Relaxed structures: Cmcm Sr2Ta2O7(010) on P-4m2 InGaP2(100) [zincblende (110)]

1 cell of Sr2Ta2O7(010) on 1 of InGaP2(100), with [100] along [010]; the film is strained by +0.8% and +0.4% in the plane and −0.2% along its normal. The learned potential PET-MAD placed the film on the substrate, for up to three pairs of terminations. DFT then relaxed up to 6 Å on each side of the interface, with the rest of the substrate held and the rest of the film rigid, and the same atoms of each slab alone.

The interface (6 Ga, 6 In, 28 O, 12 P, 8 Sr and 8 Ta atoms), relaxed in r2SCAN+rVV10:
68
Lattice="3.9847 0 0 0 5.7092 0 0 0 64" pbc="T T F"
P 3.98 1.449 7.442
Ga 1.989 2.497 8.137
In 0.002 0.016 9.579
P 1.992 4.179 9.754
P 0.002 1.523 11.663
Ga 1.995 2.837 11.728
In 0 0 13.686
P 1.992 4.161 13.686
P 0 1.548 15.678
Ga 1.992 2.855 15.678
In 0 0 17.671
P 1.992 4.161 17.671
P 0 1.548 19.663
Ga 1.992 2.855 19.663
In 0 0 21.655
P 1.992 4.161 21.655
P 0 1.548 23.648
Ga 1.992 2.855 23.648
P 1.993 4.173 25.613
In 0 0.019 25.666
Ga 1.993 2.895 27.605
P 0.001 1.575 27.686
In 0 5.519 29.492
P 1.993 4.053 29.631
O 0 0.712 31.628
Sr 1.993 2.242 32.069
O 0 3.648 32.34
Ta 0 5.264 33.137
O 1.993 5.481 33.411
O 0.001 1.273 34.655
O 0 4.227 34.949
Ta 0.001 2.613 35.992
Sr 1.993 5.484 36.047
O 1.993 2.603 36.189
O 3.984 1.204 37.496
O 0.003 4.054 37.492
O 1.993 5.481 38.768
Sr 1.993 2.627 38.948
Ta 0.001 5.482 38.982
O 0.002 1.234 40.199
O 3.984 4.02 40.199
O 1.993 2.628 41.55
Ta 0.001 2.627 41.833
O 0.001 1.274 43.107
O 0.001 3.979 43.109
Sr 1.993 5.481 43.26
Sr 0.001 2.626 45.285
O 1.992 1.123 45.434
O 1.994 4.128 45.439
Ta 1.993 5.482 46.712
O 0.001 5.484 46.995
O 1.994 1.165 48.346
O 1.992 4.09 48.346
Ta 1.993 2.628 49.563
Sr 0.001 5.482 49.596
O 0.001 2.627 49.775
O 1.991 1.204 51.056
O 1.995 4.054 51.052
O 0.001 5.481 52.328
Sr 0.008 2.628 52.529
Ta 2 5.482 52.535
O 1.993 1.228 53.757
O 1.99 4.035 53.765
O 0.002 2.625 55.129
Ta 1.997 2.619 55.482
Sr 0.002 5.466 56.106
O 1.994 1.165 56.584
O 1.995 4.063 56.599

The strained slab of Cmcm Sr2Ta2O7(010) alone (28 O, 8 Sr and 8 Ta atoms), relaxed in r2SCAN+rVV10:
44
Lattice="3.9847 0 0 0 5.7092 0 0 0 38.4" pbc="T T F"
O 0 1.021 6.835
O 0 3.85 7.023
Sr 1.993 2.389 7.347
Ta 0.001 5.357 8.044
O 1.993 5.46 8.392
O 0.002 1.245 9.68
O 0.001 4.159 9.831
Ta 0.002 2.629 10.974
Sr 1.994 5.485 10.988
O 1.994 2.625 11.159
O 3.984 1.217 12.465
O 0.003 4.067 12.461
O 1.994 5.494 13.737
Sr 1.994 2.64 13.917
Ta 0.001 5.495 13.951
O 0.003 1.247 15.168
O 0 4.033 15.168
O 1.994 2.64 16.519
Ta 0.001 2.639 16.802
O 0.001 1.286 18.076
O 0.002 3.992 18.078
Sr 1.994 5.493 18.229
Sr 0.001 2.639 20.254
O 1.993 1.136 20.403
O 1.994 4.141 20.408
Ta 1.994 5.495 21.681
O 0.001 5.496 21.964
O 1.995 1.178 23.315
O 1.992 4.103 23.315
Ta 1.994 2.64 24.532
Sr 0.001 5.495 24.565
O 0.001 2.64 24.744
O 1.992 1.217 26.024
O 1.996 4.067 26.021
O 0.001 5.494 27.296
Sr 0.008 2.641 27.498
Ta 2.001 5.495 27.504
O 1.994 1.241 28.726
O 1.99 4.048 28.734
O 0.003 2.638 30.098
Ta 1.998 2.632 30.451
Sr 0.003 5.479 31.075
O 1.995 1.177 31.553
O 1.996 4.076 31.568

The interface (6 Ga, 6 In, 28 O, 12 P, 8 Sr and 8 Ta atoms), relaxed in r2SCAN+rVV10:
68
Lattice="3.9847 0 0 0 5.7092 0 0 0 64" pbc="T T F"
P 1.987 3.951 7.609
In 3.978 5.305 8.176
P 0.001 1.534 9.748
Ga 1.994 2.845 9.719
P 1.992 4.134 11.748
In 0.001 5.697 11.781
P 0 1.548 13.749
Ga 1.992 2.855 13.749
In 0 0 15.742
P 1.992 4.161 15.742
P 0 1.548 17.734
Ga 1.992 2.855 17.734
In 0 0 19.727
P 1.992 4.161 19.727
P 0 1.548 21.719
Ga 1.992 2.855 21.719
In 0 0 23.711
P 1.992 4.161 23.711
P 3.983 1.551 25.698
Ga 1.991 2.858 25.707
In 3.982 0.012 27.696
P 1.99 4.167 27.71
Ga 1.989 2.641 29.534
P 3.981 1.434 29.761
O 1.988 3.494 31.442
Sr 3.98 5.029 31.91
O 1.988 0.715 32.246
Ta 1.988 2.352 32.989
O 3.98 2.593 33.263
O 1.988 4.103 34.494
O 1.987 1.354 34.81
Ta 1.987 5.435 35.838
Sr 3.979 2.599 35.897
O 3.979 5.426 36.033
O 1.989 1.169 37.339
O 1.985 4.029 37.343
O 3.979 2.597 38.614
Ta 1.987 2.597 38.829
Sr 3.979 5.452 38.795
O 1.986 1.136 40.045
O 1.989 4.058 40.046
O 3.979 5.452 41.396
Ta 1.987 5.451 41.679
O 1.987 1.094 42.956
O 1.987 4.098 42.954
Sr 3.979 2.596 43.107
Sr 1.987 5.45 45.131
O 3.98 1.243 45.286
O 3.979 3.948 45.281
Ta 3.979 2.597 46.559
O 1.987 2.599 46.841
O 3.978 1.205 48.193
O 3.981 3.99 48.193
Sr 1.987 2.598 49.443
Ta 3.979 5.452 49.409
O 1.987 5.452 49.622
O 3.981 1.169 50.899
O 3.978 4.029 50.902
O 1.987 2.597 52.174
Ta 0.002 2.598 52.382
Sr 1.994 5.452 52.376
O 3.976 1.15 53.612
O 3.979 4.053 53.604
O 1.988 5.45 54.975
Ta 3.983 5.443 55.329
Sr 1.988 2.581 55.953
O 3.981 1.178 56.445
O 3.98 3.989 56.431
